Relaxed structures from a DFT study of these cases:
- a 2-atom Sn cluster on Ru(0001), with a quarter layer of O in hcp hollows (2×2)
- a single Sn adatom on Ru(0001), with a quarter layer of O in hcp hollows (2×2)
- a 3-atom Sn cluster on Ru(0001), with a quarter layer of O in hcp hollows (2×2)
- a 4-atom Sn cluster on Ru(0001), with a quarter layer of O in hcp hollows (2×2)
- a 5-atom Sn cluster on Ru(0001), with a quarter layer of O in hcp hollows (2×2)
- a 6-atom Sn cluster on Ru(0001), with a quarter layer of O in hcp hollows (2×2)

They can include metastable forms and reference structures, such as a clean host or a free molecule. Learned potentials proposed many of the starting structures, and made any amorphous part.

A slab (O4Ru64Sn3), relaxed in RPBE with the first 32 atoms held:
71
Lattice="10.788 0 0 -5.394 9.3427 0 0 0 26" pbc="T T F"
Ru -0.004 1.56 2
Ru 2.693 1.56 2
Ru 5.39 1.56 2
Ru 8.087 1.56 2
Ru -1.353 3.896 2
Ru 1.344 3.896 2
Ru 4.041 3.896 2
Ru 6.738 3.896 2
Ru -2.701 6.231 2
Ru -0.004 6.231 2
Ru 2.693 6.231 2
Ru 5.39 6.231 2
Ru -4.05 8.567 2
Ru -1.353 8.567 2
Ru 1.344 8.567 2
Ru 4.041 8.567 2
Ru 1.344 0.781 4.126
Ru 4.041 0.781 4.126
Ru 6.738 0.781 4.126
Ru 9.435 0.781 4.126
Ru -0.004 3.117 4.126
Ru 2.693 3.117 4.126
Ru 5.39 3.117 4.126
Ru 8.087 3.117 4.126
Ru -1.353 5.453 4.126
Ru 1.344 5.453 4.126
Ru 4.041 5.453 4.126
Ru 6.738 5.453 4.126
Ru -2.701 7.788 4.126
Ru -0.004 7.788 4.126
Ru 2.693 7.788 4.126
Ru 5.39 7.788 4.126
Ru 2.692 1.546 6.308
Ru 8.087 1.546 6.308
Ru -0.004 1.56 6.252
Ru 5.39 1.56 6.259
Ru -1.34 3.902 6.308
Ru 1.332 3.902 6.308
Ru 4.055 3.903 6.32
Ru 6.725 3.903 6.32
Ru -2.701 6.231 6.259
Ru -0.004 6.217 6.308
Ru 2.692 6.231 6.26
Ru 5.39 6.216 6.32
Ru -4.038 8.574 6.309
Ru -1.365 8.574 6.308
Ru 1.356 8.574 6.308
Ru 4.03 8.574 6.309
Ru -0.004 7.788 8.349
Ru 3.973 0.736 8.441
Ru 6.807 0.736 8.441
Ru 2.69 3.115 8.403
Ru 8.09 3.115 8.402
Ru -1.279 5.416 8.441
Ru 1.271 5.417 8.441
Ru 5.39 7.792 8.403
Ru -2.696 7.87 8.441
Ru 2.687 7.87 8.441
Ru 1.42 0.738 8.456
Ru 9.36 0.738 8.456
Ru -0.004 3.205 8.455
Ru 5.39 3.136 8.557
Ru 4.058 5.443 8.558
Ru 6.722 5.443 8.557
O -0.004 1.56 9.622
O 5.39 1.358 9.705
O -2.526 6.332 9.705
O 2.518 6.332 9.706
Sn 3.779 3.744 10.831
Sn 7.001 3.743 10.831
Sn 5.39 6.536 10.832

A slab (O4Ru64Sn3), relaxed in PBEsol with the first 32 atoms held:
71
Lattice="10.788 0 0 -5.394 9.3427 0 0 0 26" pbc="T T F"
Ru -0.004 1.56 2
Ru 2.693 1.56 2
Ru 5.39 1.56 2
Ru 8.087 1.56 2
Ru -1.353 3.896 2
Ru 1.344 3.896 2
Ru 4.041 3.896 2
Ru 6.738 3.896 2
Ru -2.701 6.231 2
Ru -0.004 6.231 2
Ru 2.693 6.231 2
Ru 5.39 6.231 2
Ru -4.05 8.567 2
Ru -1.353 8.567 2
Ru 1.344 8.567 2
Ru 4.041 8.567 2
Ru 1.344 0.781 4.126
Ru 4.041 0.781 4.126
Ru 6.738 0.781 4.126
Ru 9.435 0.781 4.126
Ru -0.004 3.117 4.126
Ru 2.693 3.117 4.126
Ru 5.39 3.117 4.126
Ru 8.087 3.117 4.126
Ru -1.353 5.453 4.126
Ru 1.344 5.453 4.126
Ru 4.041 5.453 4.126
Ru 6.738 5.453 4.126
Ru -2.701 7.788 4.126
Ru -0.004 7.788 4.126
Ru 2.693 7.788 4.126
Ru 5.39 7.788 4.126
Ru -0.004 1.56 6.209
Ru 5.39 1.555 6.211
Ru -2.697 6.233 6.211
Ru 2.689 6.233 6.211
Ru 2.693 1.542 6.251
Ru 8.086 1.542 6.25
Ru -1.338 3.905 6.25
Ru 1.33 3.905 6.25
Ru 4.056 3.904 6.257
Ru 6.724 3.904 6.257
Ru -0.004 6.217 6.251
Ru 5.39 6.214 6.258
Ru -4.034 8.575 6.251
Ru -1.365 8.574 6.251
Ru 1.356 8.574 6.251
Ru 4.026 8.575 6.251
Ru 1.425 0.735 8.349
Ru 3.967 0.734 8.337
Ru 6.813 0.734 8.337
Ru 9.355 0.735 8.348
Ru 2.684 3.112 8.298
Ru 8.096 3.112 8.298
Ru -0.004 3.21 8.348
Ru -1.274 5.412 8.337
Ru 1.266 5.412 8.337
Ru -0.004 7.788 8.256
Ru 5.39 7.798 8.299
Ru -2.698 7.877 8.337
Ru 2.689 7.877 8.337
Ru 5.39 3.137 8.414
Ru 4.059 5.442 8.414
Ru 6.721 5.442 8.414
O 5.39 1.388 9.531
O -0.004 1.56 9.453
O -2.553 6.317 9.531
O 2.544 6.317 9.531
Sn 3.821 3.768 10.633
Sn 6.96 3.767 10.632
Sn 5.391 6.486 10.633

A slab (O4Ru64Sn4), relaxed in r2SCAN+rVV10 with the first 32 atoms held:
72
Lattice="10.788 0 0 -5.394 9.3427 0 0 0 26" pbc="T T F"
Ru -0.004 1.56 2
Ru 2.693 1.56 2
Ru 5.39 1.56 2
Ru 8.087 1.56 2
Ru -1.353 3.896 2
Ru 1.344 3.896 2
Ru 4.041 3.896 2
Ru 6.738 3.896 2
Ru -2.701 6.231 2
Ru -0.004 6.231 2
Ru 2.693 6.231 2
Ru 5.39 6.231 2
Ru -4.05 8.567 2
Ru -1.353 8.567 2
Ru 1.344 8.567 2
Ru 4.041 8.567 2
Ru 1.344 0.781 4.126
Ru 4.041 0.781 4.126
Ru 6.738 0.781 4.126
Ru 9.435 0.781 4.126
Ru -0.004 3.117 4.126
Ru 2.693 3.117 4.126
Ru 5.39 3.117 4.126
Ru 8.087 3.117 4.126
Ru -1.353 5.453 4.126
Ru 1.344 5.453 4.126
Ru 4.041 5.453 4.126
Ru 6.738 5.453 4.126
Ru -2.701 7.788 4.126
Ru -0.004 7.788 4.126
Ru 2.693 7.788 4.126
Ru 5.39 7.788 4.126
Ru -0.007 1.562 6.22
Ru 5.39 1.558 6.205
Ru 4.057 3.903 6.246
Ru -2.699 6.232 6.205
Ru 2.687 6.235 6.193
Ru 5.39 6.213 6.247
Ru 2.693 1.544 6.265
Ru 8.088 1.545 6.256
Ru -1.341 3.9 6.255
Ru 1.331 3.903 6.256
Ru 6.721 3.906 6.26
Ru -0.005 6.213 6.254
Ru -4.037 8.573 6.265
Ru -1.365 8.574 6.269
Ru 1.359 8.574 6.254
Ru 4.028 8.575 6.257
Ru 6.822 0.737 8.347
Ru 2.695 3.13 8.319
Ru 8.081 3.118 8.268
Ru -1.274 5.4 8.346
Ru 0.005 7.782 8.31
Ru 5.38 7.778 8.321
Ru 9.347 0.735 8.351
Ru 1.366 0.768 8.435
Ru 4.022 0.771 8.44
Ru -0.008 3.217 8.351
Ru 5.399 3.178 8.379
Ru 1.265 5.407 8.36
Ru 4.074 5.434 8.365
Ru 6.69 5.414 8.375
Ru -2.702 7.811 8.44
Ru 2.692 7.88 8.361
O -0.165 1.653 9.539
O 2.622 6.272 9.518
O 5.553 1.578 9.576
O -2.639 6.077 9.573
Sn 5.293 4.732 10.647
Sn 2.687 1.819 10.661
Sn -4.277 8.443 10.662
Sn -1.123 8.435 10.659

A slab (O4Ru64Sn4), relaxed in r2SCAN+rVV10 with the first 32 atoms held:
72
Lattice="10.788 0 0 -5.394 9.3427 0 0 0 26" pbc="T T F"
Ru -0.004 1.56 2
Ru 2.693 1.56 2
Ru 5.39 1.56 2
Ru 8.087 1.56 2
Ru -1.353 3.896 2
Ru 1.344 3.896 2
Ru 4.041 3.896 2
Ru 6.738 3.896 2
Ru -2.701 6.231 2
Ru -0.004 6.231 2
Ru 2.693 6.231 2
Ru 5.39 6.231 2
Ru -4.05 8.567 2
Ru -1.353 8.567 2
Ru 1.344 8.567 2
Ru 4.041 8.567 2
Ru 1.344 0.781 4.126
Ru 4.041 0.781 4.126
Ru 6.738 0.781 4.126
Ru 9.435 0.781 4.126
Ru -0.004 3.117 4.126
Ru 2.693 3.117 4.126
Ru 5.39 3.117 4.126
Ru 8.087 3.117 4.126
Ru -1.353 5.453 4.126
Ru 1.344 5.453 4.126
Ru 4.041 5.453 4.126
Ru 6.738 5.453 4.126
Ru -2.701 7.788 4.126
Ru -0.004 7.788 4.126
Ru 2.693 7.788 4.126
Ru 5.39 7.788 4.126
Ru -0.005 1.559 6.217
Ru 5.39 1.559 6.218
Ru -2.701 6.231 6.216
Ru 2.693 6.232 6.217
Ru 2.693 1.544 6.258
Ru 8.087 1.537 6.266
Ru -1.33 3.911 6.255
Ru 1.331 3.903 6.257
Ru 4.055 3.903 6.258
Ru 6.716 3.911 6.255
Ru -0.006 6.204 6.255
Ru 5.392 6.204 6.256
Ru -4.025 8.578 6.256
Ru -1.377 8.578 6.255
Ru 1.364 8.578 6.266
Ru 4.022 8.578 6.266
Ru 1.433 0.738 8.346
Ru 3.951 0.737 8.347
Ru 2.693 3.117 8.263
Ru 8.087 3.125 8.296
Ru 0.003 3.216 8.346
Ru 5.383 3.217 8.347
Ru 1.262 5.396 8.346
Ru 4.123 5.397 8.346
Ru -0.011 7.784 8.296
Ru 5.397 7.784 8.296
Ru 6.762 0.768 8.44
Ru 9.41 0.767 8.44
Ru -1.272 5.406 8.363
Ru 6.657 5.405 8.364
Ru 2.693 7.817 8.441
Ru -2.7 7.882 8.364
O 0.157 1.654 9.544
O 5.226 1.655 9.544
O 2.691 6.045 9.544
O -2.702 6.231 9.481
Sn 8.085 1.922 10.606
Sn 1.029 8.387 10.606
Sn 4.355 8.386 10.607
Sn 8.086 0.003 12.817

A slab (O4Ru64Sn4), relaxed in r2SCAN+rVV10 with the first 32 atoms held:
72
Lattice="10.788 0 0 -5.394 9.3427 0 0 0 26" pbc="T T F"
Ru -0.004 1.56 2
Ru 2.693 1.56 2
Ru 5.39 1.56 2
Ru 8.087 1.56 2
Ru -1.353 3.896 2
Ru 1.344 3.896 2
Ru 4.041 3.896 2
Ru 6.738 3.896 2
Ru -2.701 6.231 2
Ru -0.004 6.231 2
Ru 2.693 6.231 2
Ru 5.39 6.231 2
Ru -4.05 8.567 2
Ru -1.353 8.567 2
Ru 1.344 8.567 2
Ru 4.041 8.567 2
Ru 1.344 0.781 4.126
Ru 4.041 0.781 4.126
Ru 6.738 0.781 4.126
Ru 9.435 0.781 4.126
Ru -0.004 3.117 4.126
Ru 2.693 3.117 4.126
Ru 5.39 3.117 4.126
Ru 8.087 3.117 4.126
Ru -1.353 5.453 4.126
Ru 1.344 5.453 4.126
Ru 4.041 5.453 4.126
Ru 6.738 5.453 4.126
Ru -2.701 7.788 4.126
Ru -0.004 7.788 4.126
Ru 2.693 7.788 4.126
Ru 5.39 7.788 4.126
Ru 2.702 1.533 6.229
Ru -0.003 1.557 6.193
Ru 5.387 1.564 6.244
Ru -1.339 3.903 6.248
Ru 1.322 3.909 6.232
Ru 6.71 3.911 6.25
Ru -2.703 6.233 6.2
Ru -0.009 6.217 6.25
Ru 2.7 6.233 6.208
Ru 8.085 1.537 6.252
Ru 4.058 3.901 6.273
Ru 5.396 6.218 6.281
Ru -4.042 8.569 6.28
Ru -1.371 8.576 6.258
Ru 1.367 8.581 6.256
Ru 4.036 8.573 6.277
Ru 2.67 3.102 8.281
Ru 8.079 3.121 8.259
Ru 0 3.214 8.343
Ru -1.265 5.397 8.341
Ru 1.257 5.409 8.339
Ru -0.007 7.787 8.262
Ru 3.967 0.736 8.371
Ru 6.813 0.736 8.358
Ru 1.39 0.797 8.375
Ru 9.385 0.791 8.381
Ru 5.406 3.17 8.413
Ru 4.059 5.428 8.438
Ru 6.72 5.411 8.395
Ru -2.678 7.827 8.392
Ru 2.659 7.84 8.383
Ru 5.387 7.798 8.434
O 5.427 1.481 9.545
O -0.018 1.689 9.564
O -2.573 6.164 9.561
O 2.533 6.229 9.578
Sn 3.687 3.623 10.632
Sn 5.519 6.053 10.721
Sn -3.7 8.816 10.691
Sn 3.779 8.752 10.683

A slab (O4Ru64Sn4), relaxed in r2SCAN+rVV10 with the first 32 atoms held:
72
Lattice="10.788 0 0 -5.394 9.3427 0 0 0 26" pbc="T T F"
Ru -0.004 1.56 2
Ru 2.693 1.56 2
Ru 5.39 1.56 2
Ru 8.087 1.56 2
Ru -1.353 3.896 2
Ru 1.344 3.896 2
Ru 4.041 3.896 2
Ru 6.738 3.896 2
Ru -2.701 6.231 2
Ru -0.004 6.231 2
Ru 2.693 6.231 2
Ru 5.39 6.231 2
Ru -4.05 8.567 2
Ru -1.353 8.567 2
Ru 1.344 8.567 2
Ru 4.041 8.567 2
Ru 1.344 0.781 4.126
Ru 4.041 0.781 4.126
Ru 6.738 0.781 4.126
Ru 9.435 0.781 4.126
Ru -0.004 3.117 4.126
Ru 2.693 3.117 4.126
Ru 5.39 3.117 4.126
Ru 8.087 3.117 4.126
Ru -1.353 5.453 4.126
Ru 1.344 5.453 4.126
Ru 4.041 5.453 4.126
Ru 6.738 5.453 4.126
Ru -2.701 7.788 4.126
Ru -0.004 7.788 4.126
Ru 2.693 7.788 4.126
Ru 5.39 7.788 4.126
Ru 8.085 1.543 6.246
Ru -0.001 1.561 6.193
Ru 5.389 1.561 6.2
Ru 2.689 6.226 6.209
Ru -4.024 8.573 6.229
Ru 1.352 8.579 6.242
Ru 4.02 8.58 6.231
Ru 2.692 1.552 6.282
Ru -1.332 3.913 6.254
Ru 1.337 3.9 6.279
Ru 4.052 3.891 6.264
Ru 6.715 3.911 6.252
Ru -2.708 6.231 6.255
Ru -0.008 6.203 6.257
Ru 5.389 6.214 6.26
Ru -1.375 8.575 6.26
Ru 6.828 0.73 8.339
Ru 9.353 0.739 8.338
Ru 8.082 3.116 8.257
Ru -0.002 7.791 8.261
Ru 5.388 7.801 8.28
Ru 2.686 7.891 8.333
Ru 1.351 0.731 8.38
Ru 4.02 0.738 8.39
Ru 2.69 3.119 8.434
Ru -0.034 3.16 8.383
Ru 5.424 3.152 8.383
Ru -1.274 5.409 8.365
Ru 4.08 5.436 8.407
Ru 6.675 5.411 8.392
Ru 1.286 5.462 8.395
Ru -2.705 7.879 8.373
O -2.667 6.224 9.507
O -0.131 1.515 9.563
O 5.513 1.478 9.558
O 2.641 6.394 9.632
Sn 2.664 1.147 10.685
Sn 4.317 3.885 10.712
Sn 1.065 4.019 10.683
Sn 4.717 6.966 10.68

A slab (O4Ru64Sn4), relaxed in r2SCAN+rVV10 with the first 32 atoms held:
72
Lattice="10.788 0 0 -5.394 9.3427 0 0 0 26" pbc="T T F"
Ru -0.004 1.56 2
Ru 2.693 1.56 2
Ru 5.39 1.56 2
Ru 8.087 1.56 2
Ru -1.353 3.896 2
Ru 1.344 3.896 2
Ru 4.041 3.896 2
Ru 6.738 3.896 2
Ru -2.701 6.231 2
Ru -0.004 6.231 2
Ru 2.693 6.231 2
Ru 5.39 6.231 2
Ru -4.05 8.567 2
Ru -1.353 8.567 2
Ru 1.344 8.567 2
Ru 4.041 8.567 2
Ru 1.344 0.781 4.126
Ru 4.041 0.781 4.126
Ru 6.738 0.781 4.126
Ru 9.435 0.781 4.126
Ru -0.004 3.117 4.126
Ru 2.693 3.117 4.126
Ru 5.39 3.117 4.126
Ru 8.087 3.117 4.126
Ru -1.353 5.453 4.126
Ru 1.344 5.453 4.126
Ru 4.041 5.453 4.126
Ru 6.738 5.453 4.126
Ru -2.701 7.788 4.126
Ru -0.004 7.788 4.126
Ru 2.693 7.788 4.126
Ru 5.39 7.788 4.126
Ru 8.084 1.533 6.241
Ru -0.003 1.556 6.209
Ru 5.386 1.558 6.216
Ru -1.326 3.911 6.218
Ru -2.701 6.227 6.218
Ru 2.691 6.23 6.206
Ru -1.376 8.573 6.242
Ru 1.361 8.573 6.241
Ru 2.689 1.555 6.276
Ru 1.336 3.898 6.274
Ru 4.048 3.905 6.27
Ru 6.726 3.902 6.263
Ru -0.008 6.218 6.278
Ru 5.394 6.199 6.251
Ru -4.043 8.574 6.257
Ru 4.037 8.577 6.251
Ru 9.35 0.731 8.347
Ru 8.119 3.109 8.281
Ru -0.006 7.808 8.293
Ru 5.389 7.772 8.263
Ru 2.701 7.882 8.339
Ru 1.425 0.731 8.361
Ru 3.956 0.712 8.361
Ru 6.821 0.716 8.354
Ru -0.033 3.147 8.377
Ru 2.695 3.113 8.386
Ru 5.403 3.138 8.418
Ru -1.332 5.408 8.403
Ru 1.314 5.436 8.442
Ru 6.69 5.432 8.399
Ru 4.104 5.457 8.384
Ru -2.704 7.873 8.356
O -0.031 1.425 9.527
O 5.385 1.397 9.529
O -2.756 6.324 9.599
O 2.761 6.374 9.574
Sn 7.173 3.708 10.635
Sn -0.071 6.556 10.622
Sn 1.13 3.747 10.72
Sn 4.156 4.032 10.672

A slab (O4Ru64Sn4), relaxed in RPBE with the first 32 atoms held:
72
Lattice="10.788 0 0 -5.394 9.3427 0 0 0 26" pbc="T T F"
Ru -0.004 1.56 2
Ru 2.693 1.56 2
Ru 5.39 1.56 2
Ru 8.087 1.56 2
Ru -1.353 3.896 2
Ru 1.344 3.896 2
Ru 4.041 3.896 2
Ru 6.738 3.896 2
Ru -2.701 6.231 2
Ru -0.004 6.231 2
Ru 2.693 6.231 2
Ru 5.39 6.231 2
Ru -4.05 8.567 2
Ru -1.353 8.567 2
Ru 1.344 8.567 2
Ru 4.041 8.567 2
Ru 1.344 0.781 4.126
Ru 4.041 0.781 4.126
Ru 6.738 0.781 4.126
Ru 9.435 0.781 4.126
Ru -0.004 3.117 4.126
Ru 2.693 3.117 4.126
Ru 5.39 3.117 4.126
Ru 8.087 3.117 4.126
Ru -1.353 5.453 4.126
Ru 1.344 5.453 4.126
Ru 4.041 5.453 4.126
Ru 6.738 5.453 4.126
Ru -2.701 7.788 4.126
Ru -0.004 7.788 4.126
Ru 2.693 7.788 4.126
Ru 5.39 7.788 4.126
Ru -0.004 1.556 6.232
Ru -2.705 6.232 6.24
Ru 2.7 6.232 6.249
Ru 2.699 1.539 6.282
Ru 8.085 1.541 6.304
Ru 5.387 1.562 6.284
Ru -1.343 3.901 6.294
Ru 1.327 3.906 6.276
Ru 4.053 3.9 6.325
Ru 6.714 3.909 6.303
Ru -0.008 6.22 6.296
Ru 5.393 6.224 6.342
Ru -4.046 8.567 6.336
Ru -1.369 8.574 6.313
Ru 1.363 8.578 6.308
Ru 4.039 8.57 6.333
Ru 8.081 3.121 8.347
Ru 2.674 3.106 8.377
Ru -0.002 3.201 8.431
Ru -1.276 5.405 8.432
Ru 1.265 5.414 8.429
Ru -0.008 7.786 8.35
Ru 3.986 0.746 8.47
Ru 6.794 0.745 8.453
Ru 1.376 0.802 8.473
Ru 9.394 0.797 8.479
Ru 5.405 3.151 8.508
Ru 6.727 5.417 8.496
Ru -2.678 7.815 8.493
Ru 2.66 7.829 8.482
Ru 5.387 7.799 8.543
Ru 4.051 5.429 8.552
O 5.433 1.479 9.724
O -0.023 1.698 9.72
O -2.562 6.159 9.719
O 2.52 6.229 9.731
Sn 3.675 3.548 10.798
Sn 3.734 8.786 10.84
Sn -3.624 8.869 10.846
Sn 5.538 6.042 10.89

A slab (O4Ru64Sn4), relaxed in PBEsol with the first 32 atoms held:
72
Lattice="10.788 0 0 -5.394 9.3427 0 0 0 26" pbc="T T F"
Ru -0.004 1.56 2
Ru 2.693 1.56 2
Ru 5.39 1.56 2
Ru 8.087 1.56 2
Ru -1.353 3.896 2
Ru 1.344 3.896 2
Ru 4.041 3.896 2
Ru 6.738 3.896 2
Ru -2.701 6.231 2
Ru -0.004 6.231 2
Ru 2.693 6.231 2
Ru 5.39 6.231 2
Ru -4.05 8.567 2
Ru -1.353 8.567 2
Ru 1.344 8.567 2
Ru 4.041 8.567 2
Ru 1.344 0.781 4.126
Ru 4.041 0.781 4.126
Ru 6.738 0.781 4.126
Ru 9.435 0.781 4.126
Ru -0.004 3.117 4.126
Ru 2.693 3.117 4.126
Ru 5.39 3.117 4.126
Ru 8.087 3.117 4.126
Ru -1.353 5.453 4.126
Ru 1.344 5.453 4.126
Ru 4.041 5.453 4.126
Ru 6.738 5.453 4.126
Ru -2.701 7.788 4.126
Ru -0.004 7.788 4.126
Ru 2.693 7.788 4.126
Ru 5.39 7.788 4.126
Ru 2.702 1.536 6.226
Ru 8.084 1.538 6.246
Ru -0.003 1.558 6.19
Ru 5.387 1.562 6.234
Ru -1.341 3.902 6.241
Ru 1.324 3.909 6.226
Ru 6.712 3.91 6.245
Ru -2.703 6.232 6.196
Ru -0.009 6.218 6.243
Ru 2.699 6.233 6.202
Ru 1.365 8.58 6.25
Ru 4.056 3.899 6.263
Ru 5.396 6.219 6.271
Ru -4.043 8.569 6.269
Ru -1.369 8.576 6.253
Ru 4.036 8.572 6.266
Ru 6.807 0.738 8.346
Ru 2.669 3.104 8.274
Ru 8.081 3.12 8.251
Ru -0.002 3.206 8.327
Ru -1.272 5.402 8.328
Ru 1.261 5.412 8.326
Ru -0.006 7.786 8.253
Ru 3.974 0.74 8.361
Ru 1.386 0.798 8.357
Ru 9.387 0.792 8.364
Ru 5.407 3.16 8.393
Ru 4.057 5.429 8.411
Ru 6.725 5.413 8.377
Ru -2.678 7.822 8.375
Ru 2.66 7.835 8.368
Ru 5.388 7.795 8.404
O 5.428 1.483 9.535
O -0.018 1.679 9.546
O -2.581 6.168 9.547
O 2.545 6.226 9.557
Sn 3.723 3.619 10.61
Sn 5.513 6.063 10.694
Sn 3.798 8.744 10.659
Sn -3.715 8.813 10.666

A slab (O4Ru64Sn4), relaxed in RPBE with the first 32 atoms held:
72
Lattice="10.788 0 0 -5.394 9.3427 0 0 0 26" pbc="T T F"
Ru -0.004 1.56 2
Ru 2.693 1.56 2
Ru 5.39 1.56 2
Ru 8.087 1.56 2
Ru -1.353 3.896 2
Ru 1.344 3.896 2
Ru 4.041 3.896 2
Ru 6.738 3.896 2
Ru -2.701 6.231 2
Ru -0.004 6.231 2
Ru 2.693 6.231 2
Ru 5.39 6.231 2
Ru -4.05 8.567 2
Ru -1.353 8.567 2
Ru 1.344 8.567 2
Ru 4.041 8.567 2
Ru 1.344 0.781 4.126
Ru 4.041 0.781 4.126
Ru 6.738 0.781 4.126
Ru 9.435 0.781 4.126
Ru -0.004 3.117 4.126
Ru 2.693 3.117 4.126
Ru 5.39 3.117 4.126
Ru 8.087 3.117 4.126
Ru -1.353 5.453 4.126
Ru 1.344 5.453 4.126
Ru 4.041 5.453 4.126
Ru 6.738 5.453 4.126
Ru -2.701 7.788 4.126
Ru -0.004 7.788 4.126
Ru 2.693 7.788 4.126
Ru 5.39 7.788 4.126
Ru 2.693 1.545 6.307
Ru 8.087 1.54 6.324
Ru -0.007 1.558 6.258
Ru 5.392 1.558 6.258
Ru -1.336 3.908 6.308
Ru 1.331 3.903 6.308
Ru 4.054 3.903 6.307
Ru 6.722 3.908 6.308
Ru -2.701 6.231 6.254
Ru -0.007 6.211 6.308
Ru 2.693 6.234 6.259
Ru 5.393 6.211 6.308
Ru -4.03 8.575 6.308
Ru -1.372 8.575 6.308
Ru 1.362 8.577 6.324
Ru 4.024 8.577 6.324
Ru 2.693 3.117 8.346
Ru 1.425 0.745 8.437
Ru 3.961 0.745 8.437
Ru 8.087 3.124 8.397
Ru 0.005 3.204 8.437
Ru 5.381 3.204 8.437
Ru 1.273 5.401 8.438
Ru 4.112 5.401 8.437
Ru -0.01 7.785 8.397
Ru 5.396 7.785 8.397
Ru -1.282 5.412 8.456
Ru 6.667 5.412 8.456
Ru -2.701 7.87 8.456
Ru 6.756 0.771 8.554
Ru 9.418 0.771 8.554
Ru 2.693 7.809 8.554
O -2.701 6.231 9.637
O 0.174 1.662 9.699
O 5.212 1.663 9.7
O 2.693 6.026 9.7
Sn 8.087 1.953 10.777
Sn 1.004 8.37 10.777
Sn 4.381 8.37 10.777
Sn 8.087 0.003 13.043

A slab (O4Ru64Sn4), relaxed in PBEsol with the first 32 atoms held:
72
Lattice="10.788 0 0 -5.394 9.3427 0 0 0 26" pbc="T T F"
Ru -0.004 1.56 2
Ru 2.693 1.56 2
Ru 5.39 1.56 2
Ru 8.087 1.56 2
Ru -1.353 3.896 2
Ru 1.344 3.896 2
Ru 4.041 3.896 2
Ru 6.738 3.896 2
Ru -2.701 6.231 2
Ru -0.004 6.231 2
Ru 2.693 6.231 2
Ru 5.39 6.231 2
Ru -4.05 8.567 2
Ru -1.353 8.567 2
Ru 1.344 8.567 2
Ru 4.041 8.567 2
Ru 1.344 0.781 4.126
Ru 4.041 0.781 4.126
Ru 6.738 0.781 4.126
Ru 9.435 0.781 4.126
Ru -0.004 3.117 4.126
Ru 2.693 3.117 4.126
Ru 5.39 3.117 4.126
Ru 8.087 3.117 4.126
Ru -1.353 5.453 4.126
Ru 1.344 5.453 4.126
Ru 4.041 5.453 4.126
Ru 6.738 5.453 4.126
Ru -2.701 7.788 4.126
Ru -0.004 7.788 4.126
Ru 2.693 7.788 4.126
Ru 5.39 7.788 4.126
Ru -0.004 1.56 6.211
Ru 5.39 1.56 6.211
Ru -1.332 3.91 6.248
Ru 6.718 3.91 6.248
Ru -2.701 6.231 6.211
Ru -0.006 6.206 6.248
Ru 2.693 6.231 6.212
Ru 5.392 6.206 6.248
Ru -4.027 8.577 6.248
Ru -1.376 8.578 6.248
Ru 2.693 1.546 6.25
Ru 8.087 1.539 6.258
Ru 1.332 3.902 6.25
Ru 4.053 3.902 6.25
Ru 1.362 8.577 6.258
Ru 4.023 8.577 6.258
Ru 1.428 0.741 8.332
Ru 3.957 0.741 8.332
Ru 2.693 3.117 8.254
Ru 8.087 3.127 8.287
Ru 0.003 3.21 8.333
Ru 5.383 3.209 8.332
Ru -1.277 5.409 8.348
Ru 1.267 5.4 8.333
Ru 4.118 5.4 8.333
Ru 6.663 5.409 8.348
Ru -0.013 7.784 8.287
Ru 5.398 7.783 8.287
Ru -2.701 7.875 8.348
Ru 6.76 0.769 8.418
Ru 9.414 0.769 8.418
Ru 2.693 7.813 8.418
O 0.15 1.648 9.528
O 5.237 1.648 9.527
O 2.693 6.053 9.528
O -2.701 6.231 9.466
Sn 8.087 1.91 10.584
Sn 1.041 8.391 10.585
Sn 4.345 8.392 10.585
Sn 8.087 0.003 12.801

A slab (O4Ru64Sn5), relaxed in r2SCAN+rVV10 with the first 32 atoms held:
73
Lattice="10.788 0 0 -5.394 9.3427 0 0 0 26" pbc="T T F"
Ru -0.004 1.56 2
Ru 2.693 1.56 2
Ru 5.39 1.56 2
Ru 8.087 1.56 2
Ru -1.353 3.896 2
Ru 1.344 3.896 2
Ru 4.041 3.896 2
Ru 6.738 3.896 2
Ru -2.701 6.231 2
Ru -0.004 6.231 2
Ru 2.693 6.231 2
Ru 5.39 6.231 2
Ru -4.05 8.567 2
Ru -1.353 8.567 2
Ru 1.344 8.567 2
Ru 4.041 8.567 2
Ru 1.344 0.781 4.126
Ru 4.041 0.781 4.126
Ru 6.738 0.781 4.126
Ru 9.435 0.781 4.126
Ru -0.004 3.117 4.126
Ru 2.693 3.117 4.126
Ru 5.39 3.117 4.126
Ru 8.087 3.117 4.126
Ru -1.353 5.453 4.126
Ru 1.344 5.453 4.126
Ru 4.041 5.453 4.126
Ru 6.738 5.453 4.126
Ru -2.701 7.788 4.126
Ru -0.004 7.788 4.126
Ru 2.693 7.788 4.126
Ru 5.39 7.788 4.126
Ru -0.012 1.561 6.207
Ru 2.691 1.55 6.247
Ru 5.393 1.561 6.207
Ru -2.704 6.235 6.185
Ru -0.001 6.211 6.233
Ru 2.691 6.234 6.239
Ru 5.383 6.211 6.234
Ru -4.039 8.579 6.236
Ru -1.366 8.579 6.236
Ru 8.085 1.547 6.283
Ru -1.35 3.9 6.274
Ru 1.324 3.904 6.252
Ru 4.059 3.905 6.252
Ru 6.733 3.9 6.274
Ru 1.355 8.575 6.264
Ru 4.029 8.574 6.263
Ru 1.429 0.735 8.336
Ru 3.953 0.734 8.336
Ru 2.692 3.117 8.26
Ru -0.017 7.777 8.296
Ru 5.401 7.777 8.296
Ru -2.703 7.886 8.337
Ru 6.754 0.762 8.448
Ru 9.415 0.761 8.447
Ru 8.085 3.138 8.422
Ru 0.02 3.167 8.38
Ru 5.363 3.167 8.379
Ru 1.266 5.397 8.354
Ru 4.116 5.398 8.354
Ru -1.314 5.471 8.362
Ru 6.696 5.47 8.362
Ru 2.692 7.814 8.435
O 0.165 1.563 9.569
O 5.216 1.563 9.569
O 2.691 6.051 9.551
O -2.702 6.365 9.564
Sn 8.085 1.592 10.743
Sn -0.945 4.217 10.683
Sn 6.326 4.218 10.683
Sn 1.077 8.315 10.661
Sn 4.306 8.315 10.662
